Relaxed structures from a DFT study of the aqueous equilibrium [Mn(H2O)6]²⁺ ⇌ [Mn(OH)(H2O)5]⁺ + H⁺

They can include metastable forms and fragments. Learned potentials proposed many of the starting structures.

A dissolved species (12 H, 1 Mn and 6 O atoms, charge +2, sextet), relaxed in B3LYP-D4 in a continuum of water:
19
pbc="F F F"
Mn -0.059 0.006 -0.069
O -1.253 -1.738 0.58
O 0.006 0.773 2.004
O -0.183 -0.734 -2.146
O 1.79 -1.163 0.265
O -1.902 1.178 -0.417
O 1.106 1.743 -0.786
H -2.467 1.37 0.349
H -0.024 0.131 2.731
H 2.032 1.813 -0.502
H -0.265 -1.693 -2.278
H 2.404 -0.845 0.947
H -0.834 -2.371 1.185
H 0.725 2.626 -0.653
H 0.72 1.392 2.231
H 2.341 -1.36 -0.509
H 0.498 -0.441 -2.773
H -2.13 -1.561 0.957
H -2.503 0.872 -1.115

A dissolved species (14 H, 1 Mn and 7 O atoms, charge +2, sextet), relaxed in B3LYP-D4 in a continuum of water:
22
pbc="F F F"
Mn -0.14 -0.042 0.04
O 1.001 -0.854 -1.843
O -1.13 -0.76 1.998
O -0.969 -2.133 -0.37
O -1.618 0.575 -1.528
O 1.283 1.676 -0.513
O 1.658 -0.876 1.085
O -1.12 1.809 0.999
H 1.837 -1.304 -1.64
H 1.231 -0.184 -2.505
H -0.902 -1.665 2.262
H -1.005 -0.225 2.797
H -0.893 -2.384 -1.304
H -1.89 -2.314 -0.124
H -1.496 0.154 -2.394
H -1.688 1.525 -1.713
H 1.446 2.338 0.178
H 2.161 1.41 -0.828
H 2.503 -0.426 0.924
H 1.592 -0.969 2.049
H -0.989 2.639 0.514
H -0.87 2.01 1.914

A dissolved species (10 H, 1 Mn and 5 O atoms, charge +2, sextet), relaxed in B3LYP-D4 in a continuum of water:
16
pbc="F F F"
Mn 0.059 -0.069 -0.01
O -1.703 0.539 1.054
O 0.752 -2.019 0.568
O -1.076 -1.006 -1.609
O 0.968 1.204 -1.475
O 1.401 0.776 1.479
H -1.703 -1.713 -1.384
H -2.539 0.647 0.572
H 0.498 1.418 -2.299
H 1.617 -2.102 1.004
H 1.321 0.466 2.396
H 1.418 2.02 -1.199
H 1.48 1.742 1.535
H -1.652 1.28 1.68
H 0.703 -2.75 -0.071
H -1.542 -0.433 -2.241

A dissolved species (12 H, 1 Mn and 6 O atoms, charge +2, sextet), relaxed in B3LYP-D4 in a continuum of water:
19
pbc="F F F"
Mn 0.042 -0.028 -0.055
O 0.637 1.83 -1.1
O -0.615 -1.986 0.743
O 0.934 -1.062 -1.795
O -1.964 0.055 -0.987
O 1.948 -0.171 1.054
O -0.659 1.113 1.71
H -0.25 -2.251 1.603
H 1.006 -2.028 -1.736
H 0.325 2.668 -0.723
H 2.592 -0.829 0.745
H -0.079 1.81 2.057
H -2.234 0.906 -1.369
H 0.447 1.888 -2.051
H 1.903 -0.283 2.018
H -1.541 1.516 1.647
H 1.799 -0.756 -2.112
H -2.72 -0.242 -0.455
H -1.571 -2.151 0.805

A dissolved species (12 H, 1 Mn and 6 O atoms, charge +2, sextet), relaxed in B3LYP-D4 in a continuum of water:
19
pbc="F F F"
Mn 0.039 -0.029 -0.048
O 0.621 1.832 -1.094
O -0.617 -1.987 0.748
O 0.942 -1.057 -1.783
O -1.976 0.049 -0.966
O 1.942 -0.181 1.068
O -0.657 1.142 1.699
H -0.264 -2.244 1.615
H 1.061 -2.018 -1.711
H 0.158 2.648 -0.845
H 2.58 -0.847 0.765
H -0.059 1.813 2.067
H -2.257 0.903 -1.334
H 0.627 1.823 -2.066
H 1.893 -0.289 2.032
H -1.519 1.582 1.617
H 1.783 -0.716 -2.127
H -2.726 -0.262 -0.433
H -1.571 -2.162 0.794

A dissolved species with 12 outer waters (36 H, 1 Mn and 18 O atoms, charge +2, sextet), relaxed in B3LYP-D4 in a continuum of water:
55
pbc="F F F"
Mn -0.137 -0.081 -0.802
O 0.582 1.95 -1.472
O -0.93 -2.062 -0.116
O 0.646 -0.889 -2.685
O -2.065 0.264 -1.855
O 1.697 -0.484 0.321
O -0.993 0.931 1.046
H -0.336 -2.392 0.598
H 0.345 -1.822 -2.789
H 0.513 2.577 -0.716
H 1.543 -1.124 1.051
H -0.528 1.795 1.168
H -1.968 1.038 -2.452
H -0.02 2.278 -2.181
H 2.184 0.291 0.696
H -1.944 1.125 0.883
H 1.635 -0.89 -2.76
H -2.764 0.504 -1.202
H -1.822 -1.999 0.317
O 3.306 1.847 -1.741
H 3.683 2.577 -2.254
H 2.326 1.967 -1.779
O -1.237 -0.843 3.129
H -1.094 -0.102 2.49
H -1.291 -0.437 4.007
O 0.736 -2.377 2.057
H 1.099 -3.121 2.561
H 0.091 -1.915 2.647
O -3.195 -1.716 1.337
H -2.687 -1.529 2.155
H -3.823 -2.45 1.542
O 3.356 -0.705 -2.772
H 3.449 0.227 -2.457
H 3.733 -0.711 -3.664
O 5.154 1.889 2.724
H 5.086 2.603 3.378
H 5.246 1.082 3.254
O -4.995 -3.744 1.766
H -5.513 -3.657 2.582
H -4.586 -4.622 1.831
O 2.994 1.802 1.019
H 3.331 1.927 0.103
H 3.773 1.837 1.624
O 0.633 3.103 1.01
H 1.549 2.755 1.158
H 0.601 3.996 1.383
O -0.571 -3.35 -2.535
H -0.02 -4.141 -2.436
H -0.77 -3.055 -1.616
O -3.632 0.742 0.326
H -3.674 -0.163 0.726
H -4.484 1.169 0.497
O -1.314 2.475 -3.393
H -1.821 3.302 -3.385
H -1.077 2.331 -4.323

A dissolved species with 12 outer waters (36 H, 1 Mn and 18 O atoms, charge +2, sextet), relaxed in B3LYP-D4 in a continuum of water:
55
pbc="F F F"
Mn 0.441 -0.384 -0.077
O 1.335 1.52 -0.692
O -0.426 -2.4 0.25
O 1.791 -1.291 -1.636
O -1.249 -0.067 -1.538
O 1.97 -0.826 1.498
O -0.8 0.438 1.583
H -0.185 -2.723 1.147
H 1.335 -1.99 -2.176
H 0.809 2.336 -0.512
H 2.784 -1.195 1.066
H -0.49 1.306 1.946
H -1.649 0.834 -1.433
H 1.535 1.512 -1.654
H 1.613 -1.558 2.06
H -1.759 0.561 1.37
H 2.017 -0.588 -2.289
H -1.965 -0.695 -1.284
H -1.406 -2.354 0.205
O 2.577 1.489 2.874
H 3.323 1.896 2.406
H 2.398 0.646 2.39
O 0.45 -2.924 -3.337
H 0.035 -2.134 -3.753
H -0.283 -3.405 -2.922
O -0.225 3.631 0.056
H -0.085 3.475 1.024
H 0.026 4.55 -0.116
O -3.419 0.743 0.885
H -4.055 1.131 1.504
H -3.237 1.429 0.198
O 0.229 2.749 2.563
H -0.095 3.091 3.409
H 1.139 2.38 2.731
O 3.928 -1.908 -0.029
H 4.695 -1.353 -0.24
H 3.282 -1.748 -0.757
O 1.867 0.883 -3.323
H 1.077 0.545 -3.809
H 2.507 1.171 -3.991
O -3.055 -1.711 -0.275
H -3.832 -2.17 -0.626
H -3.39 -0.922 0.212
O -0.42 -0.407 -4.107
H -0.836 -0.246 -3.222
H -1.083 -0.158 -4.769
O 0.594 -2.808 2.775
H -0.006 -2.276 3.36
H 0.91 -3.559 3.298
O -2.365 2.358 -1.036
H -2.806 2.89 -1.715
H -1.646 2.925 -0.657
O -0.997 -0.989 3.962
H -0.974 -0.464 3.126
H -1.927 -1.237 4.078

A dissolved species with 12 outer waters (38 H, 1 Mn and 19 O atoms, charge +2, sextet), relaxed in B3LYP-D4 in a continuum of water:
58
pbc="F F F"
Mn -0.774 -0.009 0.39
O 0.456 -0.727 -1.433
O -1.253 -0.615 2.734
O -1.75 -1.973 0.231
O -2.263 0.567 -1.248
O 0.381 1.968 0.106
O 1.272 -0.55 1.399
O -2.206 1.547 1.395
H 0.832 -1.638 -1.354
H 1.163 -0.182 -1.842
H -1.208 -1.593 2.852
H -2.172 -0.362 2.909
H -1.667 -2.534 -0.581
H -1.59 -2.578 0.988
H -2.17 -0.006 -2.042
H -2.025 1.473 -1.559
H 0.277 2.486 0.942
H 1.347 1.796 0.02
H 1.986 -0.108 0.885
H 1.304 -0.13 2.288
H -2.651 2.092 0.728
H -1.638 2.175 1.904
O 0.797 0.759 3.807
H 1.101 0.561 4.705
H -0.035 0.245 3.671
O 2.507 0.669 -2.723
H 3.031 0.126 -3.332
H 2.289 1.474 -3.22
O -0.166 5.487 3.724
H 0.351 6.143 3.229
H -1.051 5.878 3.795
O -1.513 -1.145 -3.299
H -1.349 -0.873 -4.231
H -0.682 -0.965 -2.8
O -0.98 -3.317 2.516
H -0.036 -3.477 2.269
H -1.288 -4.095 3.002
O 2.973 1.039 -0.067
H 3.029 0.924 -1.043
H 3.784 1.489 0.213
O -0.204 2.999 2.543
H 0.222 2.362 3.159
H -0.181 3.89 2.966
O 1.274 -3.333 -1.211
H 1.455 -3.429 -0.243
H 2.072 -3.637 -1.667
O -1.413 -3.572 -1.968
H -1.506 -2.841 -2.619
H -0.447 -3.629 -1.804
O -1.253 3.075 -1.795
H -0.533 2.79 -1.183
H -0.831 3.167 -2.662
O 1.537 -3.241 1.502
H 2.342 -3.53 1.956
H 1.545 -2.248 1.526
O -1.152 -0.409 -5.948
H -0.485 -0.942 -6.409
H -0.857 0.507 -6.073

A dissolved species with 12 outer waters (38 H, 1 Mn and 19 O atoms, charge +2, sextet), relaxed in B3LYP-D4 in a continuum of water:
58
pbc="F F F"
Mn -0.527 0.254 -0.273
O 0.806 -0.971 -1.487
O -1.775 -0.186 3.963
O -1.322 -1.733 0.314
O -1.949 0.38 -1.979
O 0.324 2.295 -0.885
O 0.962 0.437 1.372
O -2.173 1.375 0.715
H 1.511 -1.513 -1.063
H 1.154 -0.683 -2.359
H -0.881 -0.573 3.84
H -1.68 0.76 3.719
H -1.592 -2.196 -0.521
H -2.108 -1.708 0.928
H -1.649 -0.017 -2.831
H -2.184 1.315 -2.147
H 0.53 2.783 -0.058
H 1.191 2.186 -1.351
H 1.88 0.348 1.012
H 0.909 -0.164 2.159
H -2.438 2.101 0.118
H -2.018 1.794 1.597
O 3.4 0.172 0.175
H 3.339 -0.807 0.071
H 4.209 0.341 0.681
O 2.729 1.711 -2.021
H 3.085 1.162 -1.279
H 3.388 2.402 -2.185
O 2.685 -2.442 -0.122
H 2.028 -2.83 0.51
H 3.115 -3.188 -0.566
O 1.671 0.04 -3.914
H 2.13 0.721 -3.365
H 2.376 -0.471 -4.341
O -3.283 -1.495 2.121
H -2.774 -1.015 2.828
H -3.568 -2.325 2.531
O -0.955 -0.998 -4.099
H -1.34 -0.954 -4.987
H -0.046 -0.638 -4.176
O 0.641 -3.177 1.519
H 0.376 -4.101 1.646
H -0.116 -2.732 1.056
O 0.738 3.103 1.792
H 0.945 2.135 1.792
H 1.524 3.546 2.146
O -1.765 -2.926 -2.104
H -2.679 -3.161 -2.328
H -1.482 -2.311 -2.814
O -2.215 3.1 -1.594
H -1.238 3.082 -1.493
H -2.431 3.92 -2.063
O -1.562 2.492 3.122
H -2.1 3.223 3.462
H -0.72 2.89 2.794
O 0.729 -1.283 3.444
H 0.749 -2.105 2.892
H 1.447 -1.363 4.089
